Relaxed structures from a DFT study of these cases:
- trimethylaluminium adsorbed on a full inhibitor layer of butanethiol (bound by BuSH → C4H9S* + ½ H2; 6.1 per nm²) on bare Cu(111)
- the reaction [C4H9S]* + AlMe3 → Me* + [C4H9S]AlMe2 (AlMe3 = trimethylaluminium) at a full inhibitor layer of butanethiol (bound by BuSH → C4H9S* + ½ H2; 6.1 per nm²) on bare Cu(111)
- the reaction AlMe3 → C3H8Al* + H* (by C-H scission; AlMe3 = trimethylaluminium) at a full inhibitor layer of butanethiol (bound by BuSH → C4H9S* + ½ H2; 6.1 per nm²) on bare Cu(111)
- the reaction AlMe3 → AlMe2* + Me* (AlMe3 = trimethylaluminium) at a full inhibitor layer of butanethiol (bound by BuSH → C4H9S* + ½ H2; 6.1 per nm²) on bare Cu(111)
- trimethylaluminium adsorbed on a full inhibitor layer of butanethiol (bound by BuSH → C4H9S* + ½ H2; 6.1 per nm²), less one molecule per cell, on bare Cu(111)
- the reaction AlMe3 → AlMe2* + Me* (AlMe3 = trimethylaluminium) at a full inhibitor layer of butanethiol (bound by BuSH → C4H9S* + ½ H2; 6.1 per nm²), less one molecule per cell, on bare Cu(111)
- the reaction AlMe3 → C3H8Al* + H* (by C-H scission; AlMe3 = trimethylaluminium) at a full inhibitor layer of butanethiol (bound by BuSH → C4H9S* + ½ H2; 6.1 per nm²), less one molecule per cell, on bare Cu(111)
- the reaction [C4H9S]* + AlMe3 → Me* + [C4H9S]AlMe2 (AlMe3 = trimethylaluminium) at a full inhibitor layer of butanethiol (bound by BuSH → C4H9S* + ½ H2; 6.1 per nm²), less one molecule per cell, on bare Cu(111)

They can include metastable forms and reference structures, such as a clean host or a free molecule. Learned potentials proposed many of the starting structures, and made any amorphous part.

A slab (AlC39Cu108H90S9), relaxed in r2SCAN+rVV10 with the first 54 atoms held:
247
Lattice="13.0813 0 0 -6.5407 11.3288 0 0 0 32.5" pbc="T T F"
Cu 2.907 0 6
Cu 7.267 0 6
Cu 11.628 0 6
Cu 0.727 1.259 6
Cu 5.087 1.259 6
Cu 9.448 1.259 6
Cu -1.454 2.518 6
Cu 2.907 2.518 6
Cu 7.267 2.518 6
Cu 0.727 3.776 6
Cu 5.087 3.776 6
Cu 9.448 3.776 6
Cu -1.454 5.035 6
Cu 2.907 5.035 6
Cu 7.267 5.035 6
Cu -3.634 6.294 6
Cu 0.727 6.294 6
Cu 5.087 6.294 6
Cu -1.454 7.553 6
Cu 2.907 7.553 6
Cu 7.267 7.553 6
Cu -3.634 8.811 6
Cu 0.727 8.811 6
Cu 5.087 8.811 6
Cu -5.814 10.07 6
Cu -1.453 10.07 6
Cu 2.907 10.07 6
Cu 1.454 0 8.056
Cu 5.814 0 8.056
Cu 10.174 0 8.056
Cu -0.727 1.259 8.056
Cu 3.634 1.259 8.056
Cu 7.994 1.259 8.056
Cu 1.454 2.518 8.056
Cu 5.814 2.518 8.056
Cu 10.174 2.518 8.056
Cu -0.727 3.776 8.056
Cu 3.634 3.776 8.056
Cu 7.994 3.776 8.056
Cu -2.907 5.035 8.056
Cu 1.454 5.035 8.056
Cu 5.814 5.035 8.056
Cu -0.727 6.294 8.056
Cu 3.634 6.294 8.056
Cu 7.994 6.294 8.056
Cu -2.907 7.553 8.056
Cu 1.454 7.553 8.056
Cu 5.814 7.553 8.056
Cu -5.087 8.811 8.056
Cu -0.727 8.811 8.056
Cu 3.634 8.811 8.056
Cu -2.907 10.07 8.056
Cu 1.454 10.07 8.056
Cu 5.814 10.07 8.056
Cu 2.165 1.245 10.134
Cu 6.525 1.245 10.136
Cu 10.885 1.245 10.135
Cu -0.007 2.511 10.092
Cu 4.354 2.511 10.094
Cu 8.714 2.51 10.094
Cu 2.176 3.754 10.095
Cu 6.537 3.754 10.096
Cu 10.897 3.754 10.095
Cu -0.017 5.021 10.136
Cu 4.345 5.021 10.135
Cu 8.704 5.021 10.135
Cu -2.187 6.287 10.093
Cu 2.173 6.287 10.093
Cu 6.534 6.287 10.094
Cu -0.005 7.531 10.096
Cu 4.356 7.53 10.096
Cu 8.716 7.531 10.095
Cu -2.197 8.798 10.136
Cu 2.163 8.797 10.137
Cu 6.524 8.797 10.135
Cu -4.367 10.064 10.094
Cu -0.007 10.063 10.095
Cu 4.353 10.063 10.094
Cu -2.184 11.307 10.095
Cu 2.176 11.306 10.096
Cu 6.536 11.306 10.094
Cu 0.732 1.252 12.144
Cu 5.09 1.252 12.15
Cu 9.451 1.251 12.15
Cu -1.446 2.556 12.145
Cu 2.915 2.557 12.145
Cu 7.275 2.555 12.147
Cu 0.733 3.721 12.143
Cu 5.096 3.722 12.145
Cu 9.455 3.721 12.143
Cu 2.911 5.028 12.147
Cu -3.627 6.334 12.143
Cu 0.733 6.333 12.146
Cu 5.095 6.333 12.145
Cu -1.447 7.499 12.144
Cu 2.913 7.498 12.145
Cu 7.275 7.499 12.144
Cu 5.091 8.804 12.149
Cu -5.806 10.11 12.146
Cu -1.446 10.11 12.146
Cu 2.914 10.108 12.148
Cu -3.625 11.276 12.145
Cu 0.734 11.276 12.146
Cu 5.094 11.274 12.143
Cu -1.454 5.028 12.15
Cu 7.27 5.028 12.151
Cu -3.632 8.805 12.151
Cu 0.728 8.805 12.152
S 3.566 1.253 13.922
S 7.932 1.254 13.923
S 12.295 1.251 13.914
S 1.391 5.028 13.915
S 5.743 5.031 13.921
S 10.091 5.031 13.917
S -0.801 8.806 13.922
S 3.571 8.804 13.919
S 7.922 8.807 13.921
H 1.011 2.143 15.243
H 5.369 2.142 15.247
H 9.724 2.161 15.249
H -1.195 5.935 15.242
H 1.006 0.373 15.26
H 5.359 0.372 15.268
H 9.732 0.391 15.27
H -1.19 4.165 15.263
H 3.183 4.164 15.27
H 7.537 4.165 15.275
H 3.168 5.935 15.258
H 7.525 5.935 15.262
H -3.36 7.948 15.273
H 0.999 7.94 15.269
H 5.361 7.939 15.278
H -3.377 9.718 15.257
H 0.984 9.71 15.26
H 5.352 9.709 15.259
C 0.375 1.261 15.354
C 4.731 1.261 15.361
C 9.095 1.274 15.364
C -1.826 5.049 15.355
C 2.542 5.044 15.363
C 6.897 5.046 15.368
C -4.003 8.828 15.366
C 0.358 8.82 15.366
C 4.722 8.822 15.368
H 3.272 0.417 16.689
H 7.649 0.413 16.697
H 12 0.408 16.679
C -0.412 1.276 16.65
C 3.945 1.282 16.658
C 8.311 1.287 16.663
H -1.064 2.158 16.67
H 3.295 2.166 16.673
H 7.652 2.163 16.681
H 1.088 4.169 16.676
H 5.446 4.174 16.687
H 9.802 4.192 16.682
C 1.745 5.047 16.653
C -2.614 5.064 16.651
C 6.103 5.051 16.661
H -3.27 5.942 16.667
H 1.079 5.919 16.667
H 5.439 5.924 16.677
H -1.091 7.944 16.684
H 3.269 7.958 16.69
H 7.633 7.953 16.69
C -4.794 8.833 16.66
C -0.431 8.82 16.662
C 3.929 8.833 16.661
H -5.462 9.702 16.674
H -1.093 9.694 16.685
H 3.268 9.707 16.675
H 1.157 2.136 17.848
H -1.055 5.941 17.848
H 1.135 0.39 17.857
H 5.482 0.396 17.879
H 9.875 0.423 17.864
C 0.484 1.272 17.884
C 4.838 1.282 17.894
C 9.212 1.295 17.895
H 5.517 2.142 17.851
H 9.872 2.17 17.856
H -1.061 4.194 17.861
H 3.3 4.191 17.87
H 7.66 4.192 17.876
C -1.72 5.07 17.886
C 2.63 5.057 17.894
C 6.993 5.061 17.9
H 3.282 5.937 17.869
H 7.65 5.938 17.867
H -3.233 7.983 17.876
H 1.132 7.952 17.861
H 5.486 7.973 17.875
C 0.463 8.82 17.898
C 4.821 8.844 17.899
C -3.903 8.85 17.898
H -3.249 9.729 17.862
H 1.118 9.698 17.871
H 5.48 9.719 17.861
C -0.305 1.287 19.185
C 4.042 1.321 19.193
C 8.429 1.299 19.202
H 3.413 2.215 19.239
H 1.187 4.165 19.245
C -2.511 5.084 19.187
C 1.827 5.053 19.188
C 6.197 5.064 19.198
H 1.175 5.929 19.25
H -3.169 5.957 19.239
C -0.327 8.805 19.201
C -4.698 8.855 19.197
C 4.028 8.852 19.199
H 7.789 0.415 19.28
H 12.113 0.42 19.258
H 3.381 0.454 19.28
H -0.938 2.178 19.253
H 7.779 2.177 19.27
H 5.56 4.177 19.272
H 9.939 4.194 19.275
H 5.544 5.94 19.258
H -0.961 7.917 19.269
H 3.395 7.964 19.281
H 7.752 7.965 19.277
H -5.356 9.727 19.253
H -0.981 9.679 19.275
H 3.372 9.725 19.254
H 0.356 1.272 20.055
H 4.697 1.331 20.067
H 9.095 1.308 20.067
H -1.852 5.116 20.057
H 2.476 5.053 20.066
H 6.853 5.076 20.071
H 0.335 8.809 20.07
H -4.04 8.877 20.068
H 4.688 8.874 20.069
H 2.098 2.635 21.304
H 10.594 3.054 21.61
H 0.603 6.057 21.756
H 11.475 1.561 21.958
C 11.348 2.602 22.261
C 1.668 2.7 22.31
Al -0.061 3.618 22.28
H -1.087 6.008 22.265
C -0.102 5.568 22.435
H 1.599 1.676 22.685
H 2.404 3.233 22.919
H 10.911 2.593 23.267
H 0.207 5.859 23.446

A slab (AlC39Cu108H90S9), relaxed in r2SCAN+rVV10 with the first 54 atoms held:
247
Lattice="13.0813 0 0 -6.5407 11.3288 0 0 0 32.5" pbc="T T F"
Cu 2.907 0 6
Cu 7.267 0 6
Cu 11.628 0 6
Cu 0.727 1.259 6
Cu 5.087 1.259 6
Cu 9.448 1.259 6
Cu -1.454 2.518 6
Cu 2.907 2.518 6
Cu 7.267 2.518 6
Cu 0.727 3.776 6
Cu 5.087 3.776 6
Cu 9.448 3.776 6
Cu -1.454 5.035 6
Cu 2.907 5.035 6
Cu 7.267 5.035 6
Cu -3.634 6.294 6
Cu 0.727 6.294 6
Cu 5.087 6.294 6
Cu -1.454 7.553 6
Cu 2.907 7.553 6
Cu 7.267 7.553 6
Cu -3.634 8.811 6
Cu 0.727 8.811 6
Cu 5.087 8.811 6
Cu -5.814 10.07 6
Cu -1.453 10.07 6
Cu 2.907 10.07 6
Cu 1.454 0 8.056
Cu 5.814 0 8.056
Cu 10.174 0 8.056
Cu -0.727 1.259 8.056
Cu 3.634 1.259 8.056
Cu 7.994 1.259 8.056
Cu 1.454 2.518 8.056
Cu 5.814 2.518 8.056
Cu 10.174 2.518 8.056
Cu -0.727 3.776 8.056
Cu 3.634 3.776 8.056
Cu 7.994 3.776 8.056
Cu -2.907 5.035 8.056
Cu 1.454 5.035 8.056
Cu 5.814 5.035 8.056
Cu -0.727 6.294 8.056
Cu 3.634 6.294 8.056
Cu 7.994 6.294 8.056
Cu -2.907 7.553 8.056
Cu 1.454 7.553 8.056
Cu 5.814 7.553 8.056
Cu -5.087 8.811 8.056
Cu -0.727 8.811 8.056
Cu 3.634 8.811 8.056
Cu -2.907 10.07 8.056
Cu 1.454 10.07 8.056
Cu 5.814 10.07 8.056
Cu 2.168 1.251 10.133
Cu 6.528 1.251 10.134
Cu 10.887 1.251 10.132
Cu -0.003 2.519 10.09
Cu 4.357 2.518 10.093
Cu 8.717 2.518 10.094
Cu 2.179 3.759 10.095
Cu 6.54 3.758 10.097
Cu 10.899 3.76 10.094
Cu -0.015 5.028 10.135
Cu 4.346 5.027 10.135
Cu 8.706 5.028 10.135
Cu -2.184 6.295 10.094
Cu 2.176 6.294 10.095
Cu 6.537 6.293 10.094
Cu -0.002 7.535 10.096
Cu 4.359 7.535 10.095
Cu 8.719 7.536 10.095
Cu -2.194 8.804 10.136
Cu 2.166 8.803 10.134
Cu 6.526 8.803 10.134
Cu -4.363 10.071 10.094
Cu -0.003 10.071 10.095
Cu 4.357 10.07 10.093
Cu -2.181 11.311 10.094
Cu 2.179 11.311 10.095
Cu 6.54 11.31 10.092
Cu 0.731 1.254 12.139
Cu 5.097 1.254 12.144
Cu 9.456 1.254 12.146
Cu -1.443 2.561 12.141
Cu 2.915 2.555 12.147
Cu 0.736 3.723 12.145
Cu 5.095 3.721 12.147
Cu 9.455 3.723 12.145
Cu -1.449 5.031 12.149
Cu 7.272 5.029 12.15
Cu -3.627 6.337 12.145
Cu 0.735 6.335 12.147
Cu 5.095 6.335 12.146
Cu -1.446 7.5 12.148
Cu 2.914 7.498 12.146
Cu 7.275 7.499 12.144
Cu -3.629 8.808 12.15
Cu 0.732 8.807 12.149
Cu 5.092 8.806 12.148
Cu -5.804 10.112 12.145
Cu -1.445 10.112 12.147
Cu 2.916 10.112 12.145
Cu -3.626 11.279 12.147
Cu 0.737 11.278 12.148
Cu 5.097 11.275 12.142
Cu 7.278 2.555 12.15
Cu 2.912 5.029 12.15
S 3.597 1.25 13.92
S 7.953 1.248 13.925
S 12.281 1.249 13.91
S 1.388 5.021 13.919
S 5.745 5.023 13.918
S 10.108 5.026 13.915
S -0.788 8.801 13.918
S 3.568 8.8 13.916
S 7.925 8.803 13.918
H 1.027 0.339 15.185
H 5.396 0.341 15.24
H 9.764 0.364 15.242
H 1.03 2.109 15.213
H 5.413 2.112 15.244
C 0.398 1.223 15.315
H 9.751 2.134 15.256
H -1.214 4.1 15.272
H 3.174 4.118 15.258
H 7.525 4.11 15.257
H -1.165 5.87 15.262
H 3.17 5.888 15.284
H 7.538 5.88 15.275
H -3.356 7.929 15.259
H 0.991 7.883 15.255
H 5.347 7.885 15.256
H -3.378 9.699 15.268
H 1.004 9.654 15.278
H 5.364 9.656 15.268
C 4.773 1.233 15.351
C 9.125 1.244 15.359
C -1.823 5.004 15.365
C 2.538 5 15.369
C 6.898 4.999 15.366
C -4.001 8.806 15.364
C 0.363 8.772 15.367
C 4.721 8.776 15.362
C -0.353 1.202 16.633
H 7.713 0.341 16.701
H 12.069 0.327 16.664
H 3.326 0.368 16.674
C 3.994 1.237 16.652
C 8.357 1.229 16.666
H -1.008 2.079 16.697
H 3.342 2.118 16.679
H 7.681 2.091 16.702
H 1.084 4.101 16.67
H 5.441 4.119 16.675
H 9.771 4.181 16.678
C -2.623 5.035 16.654
C 1.742 4.979 16.661
C 6.104 4.993 16.658
H -3.257 5.929 16.665
H 1.077 5.851 16.693
H 5.444 5.869 16.684
H -1.092 7.887 16.673
H 3.258 7.907 16.671
H 7.654 7.895 16.686
C -4.793 8.789 16.658
C -0.431 8.761 16.659
C 3.928 8.776 16.655
H -5.481 9.643 16.672
H -1.09 9.637 16.688
H 3.275 9.657 16.682
H 1.258 0.308 17.742
H 9.95 0.386 17.846
C 0.597 1.176 17.823
H 1.251 2.054 17.79
H 9.912 2.135 17.849
H 5.539 0.343 17.858
C 4.889 1.225 17.888
C 9.271 1.246 17.889
H 5.561 2.09 17.857
H -1.116 4.122 17.895
H 3.311 4.109 17.852
H 7.651 4.109 17.866
C -1.744 5.022 17.901
C 2.631 4.968 17.901
C 6.994 4.985 17.897
H -1.047 5.867 17.861
H 3.275 5.855 17.894
H 7.66 5.855 17.87
H 1.116 7.874 17.866
H 5.47 7.879 17.861
H -3.222 7.969 17.879
C -3.904 8.826 17.898
C 0.459 8.751 17.899
C 4.816 8.759 17.895
H 1.126 9.62 17.872
H 5.488 9.625 17.87
H -3.261 9.714 17.857
H 12.316 0.249 19.249
C -0.13 1.133 19.161
C 4.094 1.237 19.187
C 8.499 1.228 19.202
H 1.21 4.022 19.244
C 1.835 4.919 19.199
C 6.199 4.986 19.197
C -2.553 5.08 19.189
H -3.179 5.977 19.219
H 3.357 7.89 19.247
C -4.697 8.825 19.199
C -0.336 8.751 19.198
C 4.018 8.76 19.191
H 7.877 0.331 19.281
H 3.436 0.365 19.259
H -0.753 2.018 19.311
H 3.461 2.127 19.253
H 7.835 2.093 19.281
H 5.55 4.107 19.263
H 9.862 4.217 19.276
H 1.17 5.783 19.289
H 5.559 5.87 19.267
H -0.984 7.873 19.264
H 7.754 7.935 19.275
H -0.977 9.635 19.266
H -5.356 9.697 19.265
H 3.389 9.652 19.266
H 0.631 1.09 19.955
H 4.748 1.23 20.061
H 9.172 1.244 20.063
H 2.492 4.911 20.072
H 6.858 4.98 20.068
H -1.908 5.091 20.07
H 0.322 8.748 20.069
H 4.671 8.741 20.066
H -4.036 8.841 20.068
H -0.294 3.772 21.561
H 4.492 11.052 21.613
H 11.188 3.025 21.658
H 2.427 1.951 21.78
H 5.955 10.093 21.865
H 2.315 0.201 22.001
Al -0.043 1.273 22.122
C -0.895 3.036 22.104
C 5.408 10.977 22.206
C 1.904 1.161 22.327
H -1.012 3.426 23.121
H 5.092 10.77 23.235
H 2.186 1.279 23.381

A slab (AlC39Cu108H90S9), relaxed in r2SCAN+rVV10 with the first 54 atoms held:
247
Lattice="13.0813 0 0 -6.5407 11.3288 0 0 0 32.5" pbc="T T F"
Cu 2.907 0 6
Cu 7.267 0 6
Cu 11.628 0 6
Cu 0.727 1.259 6
Cu 5.087 1.259 6
Cu 9.448 1.259 6
Cu -1.454 2.518 6
Cu 2.907 2.518 6
Cu 7.267 2.518 6
Cu 0.727 3.776 6
Cu 5.087 3.776 6
Cu 9.448 3.776 6
Cu -1.454 5.035 6
Cu 2.907 5.035 6
Cu 7.267 5.035 6
Cu -3.634 6.294 6
Cu 0.727 6.294 6
Cu 5.087 6.294 6
Cu -1.454 7.553 6
Cu 2.907 7.553 6
Cu 7.267 7.553 6
Cu -3.634 8.811 6
Cu 0.727 8.811 6
Cu 5.087 8.811 6
Cu -5.814 10.07 6
Cu -1.453 10.07 6
Cu 2.907 10.07 6
Cu 1.454 0 8.056
Cu 5.814 0 8.056
Cu 10.174 0 8.056
Cu -0.727 1.259 8.056
Cu 3.634 1.259 8.056
Cu 7.994 1.259 8.056
Cu 1.454 2.518 8.056
Cu 5.814 2.518 8.056
Cu 10.174 2.518 8.056
Cu -0.727 3.776 8.056
Cu 3.634 3.776 8.056
Cu 7.994 3.776 8.056
Cu -2.907 5.035 8.056
Cu 1.454 5.035 8.056
Cu 5.814 5.035 8.056
Cu -0.727 6.294 8.056
Cu 3.634 6.294 8.056
Cu 7.994 6.294 8.056
Cu -2.907 7.553 8.056
Cu 1.454 7.553 8.056
Cu 5.814 7.553 8.056
Cu -5.087 8.811 8.056
Cu -0.727 8.811 8.056
Cu 3.634 8.811 8.056
Cu -2.907 10.07 8.056
Cu 1.454 10.07 8.056
Cu 5.814 10.07 8.056
Cu 8.72 0.005 10.108
Cu 2.174 1.23 10.08
Cu 6.537 1.245 10.112
Cu 10.885 1.235 10.121
Cu 0.016 2.515 10.098
Cu 4.351 2.488 10.111
Cu 8.729 2.512 10.122
Cu 2.166 3.763 10.101
Cu 6.541 3.761 10.106
Cu 10.892 3.777 10.09
Cu -0.005 5.029 10.107
Cu 4.35 5.019 10.08
Cu 8.696 5.01 10.084
Cu -2.196 6.285 10.119
Cu 2.174 6.305 10.113
Cu 6.513 6.283 10.121
Cu -0.023 7.536 10.072
Cu 4.363 7.532 10.122
Cu 8.71 7.532 10.102
Cu -2.221 8.81 10.116
Cu 2.183 8.807 10.1
Cu 6.532 8.805 10.13
Cu -4.376 10.062 10.11
Cu 0.012 10.059 10.107
Cu 4.379 10.074 10.124
Cu -2.183 11.299 10.077
Cu 0.005 0.007 10.158
Cu 5.099 1.181 12.14
Cu -1.431 2.535 12.051
Cu 2.87 2.508 12.118
Cu 7.251 2.546 12.129
Cu 5.084 3.674 12.107
Cu 2.866 5.025 12.082
Cu 0.732 6.305 12.135
Cu 9.426 6.251 12.136
Cu 7.229 7.467 12.135
Cu -1.567 7.551 12.126
Cu 0.75 8.764 12.116
Cu -1.411 9.997 12.119
Cu 2.913 10.105 12.1
Cu -3.643 11.322 12.109
Cu 11.669 0.045 12.219
Cu 0.782 1.309 12.209
Cu 9.496 1.271 12.209
Cu 0.71 3.825 12.211
Cu 9.519 3.756 12.172
Cu -1.448 5.039 12.157
Cu 7.235 5.024 12.153
Cu 5.063 6.232 12.211
Cu 2.901 7.498 12.164
Cu -3.709 8.786 12.203
Cu 5.111 8.792 12.177
Cu -5.828 10.115 12.176
Cu 0.746 11.249 12.168
S 7.962 1.234 13.893
C 1.995 1.868 13.901
S 4.529 4.76 13.947
S 8.713 4.958 13.943
S -0.236 7.75 13.915
S 3.648 8.699 13.91
S -2.167 11.134 13.908
S 7.729 8.838 13.972
H 3.016 2.167 14.171
H 1.84 0.88 14.335
S -0.115 4.485 14.293
S 11.798 0.801 14.408
H 1.338 2.585 14.372
H 0.092 9.984 14.742
H -3.707 7.048 14.948
H 5.188 1.82 15.006
H 1.571 6.067 14.965
H -2.49 5.785 15.17
C 9.524 6.009 15.237
H 4.071 6.743 15.187
C 0.157 9.002 15.206
C 4.999 0.8 15.347
H 6.395 3.962 15.263
C 5.664 4.759 15.409
C 1.186 5.163 15.44
H 6.2 5.709 15.394
C 4.229 7.796 15.408
H 1.206 8.814 15.44
H -3.459 9.078 15.45
H 1.993 4.428 15.462
H 5.305 7.973 15.493
C -4.497 9.407 15.514
H 5.355 10.002 15.467
H -4.489 10.496 15.451
H 5.959 0.343 15.582
C 8.51 0.852 15.625
H 9.594 0.938 15.581
Al -0.641 2.65 15.642
H 10.05 3.342 15.679
C 5.638 10.989 15.82
H 1.714 11.131 15.793
H 6.715 11.017 15.933
H 3.22 1.418 16.376
H -1.265 7.914 16.42
C -0.736 8.872 16.44
H -1.512 9.638 16.4
C 4.064 0.75 16.544
H 8.274 2.775 16.54
C 10.814 3.313 16.459
H 6.838 1.795 16.617
C 8.969 5.702 16.618
H 2.479 7.761 16.628
C 3.459 8.244 16.635
H 3.259 9.317 16.578
H -2.894 11.078 16.635
C 7.921 1.756 16.696
H 4.378 3.599 16.682
C 4.863 4.582 16.685
H 8.875 4.626 16.745
H 4.047 5.307 16.71
H 7.955 6.091 16.712
H 1.701 2.847 16.768
H -2.094 4.336 16.77
C 0.595 5.427 16.82
H 0.054 6.377 16.796
H 7.951 7.835 16.825
C 7.929 8.92 16.794
H 6.877 9.197 16.817
H 1.162 1.195 16.853
C 0.816 2.227 16.912
C 11.481 0.07 17.12
H 11.317 1.144 17.111
H -0.157 4.674 17.054
H 3.94 10.967 17.15
H 10.402 2.79 17.322
H -2.168 6.086 17.463
C -3.217 6.252 17.728
C 0.055 8.991 17.739
H 0.654 9.906 17.71
H 5.202 2.094 17.781
H -3.324 7.334 17.789
H 0.777 8.172 17.787
C 4.755 1.102 17.859
H 0.468 2.395 17.939
H 6.575 4.043 17.862
H 2.17 4.488 17.943
C 5.74 4.745 17.924
H 6.191 5.743 17.907
H 2.304 6.226 17.886
C 4.182 7.937 17.939
H 5.197 8.338 17.879
H -3.364 9.343 17.903
H 5.591 0.413 18.022
C 1.586 5.411 17.979
H 4.306 6.86 18.044
C -4.442 9.497 18.015
H -4.581 10.58 18.02
H 9.412 1.21 18.136
C 8.326 1.272 18.091
H 7.969 0.246 18.235
H 0.176 0.047 18.328
C 5.669 11.094 18.425
H 5.651 10.027 18.635
H 2.956 1.724 18.907
H -1.417 8.073 19.043
C -0.802 8.976 18.996
H 3.239 9.55 19.04
H -1.476 9.833 19.032
C 3.823 1.076 19.065
H 8.191 3.166 19.135
H 9.903 4.561 19.067
C 9.595 5.609 19.081
C 7.847 2.137 19.248
C 4.998 4.551 19.241
C 3.465 8.488 19.164
H 3.449 0.072 19.264
H 6.76 2.156 19.326
H 4.492 3.586 19.276
C 0.875 5.502 19.323
H 8.531 5.635 19.333
H 2.517 7.973 19.335
C -4.888 8.914 19.349
H 11.634 1.598 19.436
H 4.234 5.318 19.39
H 0.289 6.421 19.402
H 8.312 7.831 19.367
H 0.186 4.662 19.451
C 11.616 0.518 19.611
H 7.146 9.132 19.557
H 10.579 0.233 19.799
H -2.94 6.109 19.884
H -0.183 9.005 19.896
H 4.341 1.414 19.966
H 5.685 4.6 20.089
H 4.07 8.377 20.067
H 8.241 1.761 20.195
H 1.582 5.484 20.154
H -4.298 9.324 20.173
H 12.183 0.318 20.523
